Relaxed structures: In0.875Al0.125As0.6875P0.3125/In0.3125Al0.6875As0.625P0.375 on InP(001)

Each layer is strained to the substrate's lattice, and an alloy is one quasirandom cell.

Bulk In0.3125Al0.6875As0.625P0.375, strained in its (001) plane (11 Al, 10 As, 5 In and 6 P atoms), relaxed in r2SCAN+rVV10:
32
Lattice="8.3226 0 0 0 8.3226 0 0 0 11.0652" pbc="T T T"
Al 4.142 0.042 0.59
Al 4.147 4.133 0.648
Al 0.011 4.173 0.612
In 0.021 8.312 0.553
P 6.262 4.147 1.843
P 2.056 4.243 1.929
As 6.155 0.017 1.966
As 2.169 8.24 2.052
In 2.031 2.156 3.439
In 6.297 2.16 3.441
Al 2.073 6.158 3.39
In 6.249 6.164 3.4
As 4.06 6.114 4.84
As 4.164 2.19 4.929
As 0.099 6.228 4.906
P 0.004 2.091 4.992
Al 0.016 0.037 6.263
Al 0.016 4.124 6.271
Al 4.147 4.173 6.32
In 4.147 8.295 6.312
As 6.247 4.161 7.636
As 6.356 0.007 7.747
As 2.077 4.147 7.659
As 1.965 0.014 7.773
Al 2.028 6.203 9.031
Al 6.295 6.206 9.027
Al 2.074 2.122 9.078
Al 6.246 2.124 9.075
P 0.01 2.207 10.315
P 0 6.115 10.294
As 4.161 6.233 10.343
P 4.146 2.101 10.368

A superlattice of the two layers (18 Al, 30 As, 30 In and 18 P atoms), relaxed in r2SCAN:
96
Lattice="8.3226 0 0 0 8.3226 0 0 0 34.7697" pbc="T T T"
In 0.012 8.3 0.818
In 4.16 8.269 0.794
In 0.046 4.187 0.851
In 4.123 4.208 0.904
P 6.252 4.187 2.271
P 6.227 8.286 2.27
P 2.078 4.27 2.412
As 2.109 8.202 2.415
In 6.209 2.083 3.701
In 2.112 2.123 3.793
Al 2.14 6.176 3.831
In 6.195 6.226 3.781
As 0.093 6.233 5.181
As 8.296 2.079 5.25
P 4.075 6.131 5.262
As 4.187 2.176 5.37
Al 4.15 4.232 6.736
In 4.144 8.246 6.741
In 0 4.176 6.777
In 0.01 8.299 6.764
As 2.183 4.183 8.226
As 6.131 4.198 8.207
As 2.078 8.31 8.326
As 6.239 8.3 8.303
In 2.099 2.11 9.824
In 6.221 2.115 9.808
In 2.05 6.221 9.872
In 6.274 6.217 9.86
As 0.001 2.111 11.389
As 4.158 2.086 11.409
P 8.317 6.219 11.372
As 4.169 6.25 11.383
In 4.153 4.183 12.944
In 8.301 8.269 12.893
In 0.016 4.225 12.952
In 4.185 8.315 12.956
P 6.229 4.168 14.385
P 2.105 4.282 14.448
P 6.254 8.32 14.424
As 2.072 8.213 14.495
In 2.095 2.148 15.851
In 6.224 2.103 15.869
Al 2.147 6.173 15.892
In 6.173 6.222 15.875
As 0.094 6.116 17.239
As 0.012 2.201 17.392
P 4.058 6.222 17.361
As 4.14 2.096 17.475
Al 4.111 8.247 18.69
In 0.046 8.273 18.705
Al 0.02 4.213 18.767
Al 4.129 4.237 18.759
P 6.249 4.197 19.956
P 2.061 4.27 20.078
As 6.139 8.298 20.059
As 2.182 8.217 20.209
In 6.274 2.156 21.505
In 2.05 2.158 21.555
Al 2.071 6.158 21.554
In 6.251 6.173 21.558
As 4.176 2.189 23.048
As 4.062 6.112 22.988
P 8.311 2.091 23.073
As 0.097 6.231 23.052
Al 0.012 0.051 24.377
Al 0.011 4.11 24.38
Al 4.152 4.165 24.447
In 4.15 8.299 24.439
As 2.072 4.141 25.769
As 6.252 4.156 25.752
As 1.96 0.018 25.887
As 6.361 0.009 25.867
Al 2.024 6.201 27.139
Al 6.301 6.203 27.138
Al 2.072 2.122 27.188
Al 6.252 2.124 27.186
P 0.011 2.21 28.424
P 0.001 6.109 28.41
As 4.164 6.23 28.445
P 4.149 2.102 28.462
Al 4.149 0.048 29.744
In 0.018 8.316 29.72
Al 4.152 4.124 29.809
Al 0.013 4.166 29.795
P 6.252 4.129 31.019
As 6.153 0.036 31.13
P 2.074 4.23 31.098
As 2.176 8.247 31.195
Al 2.096 6.166 32.522
In 6.227 6.168 32.538
In 2.043 2.141 32.614
In 6.288 2.159 32.649
As 0.104 6.223 33.967
As 4.056 6.189 33.987
As 4.149 2.12 34.142
P 0.021 2.099 34.157
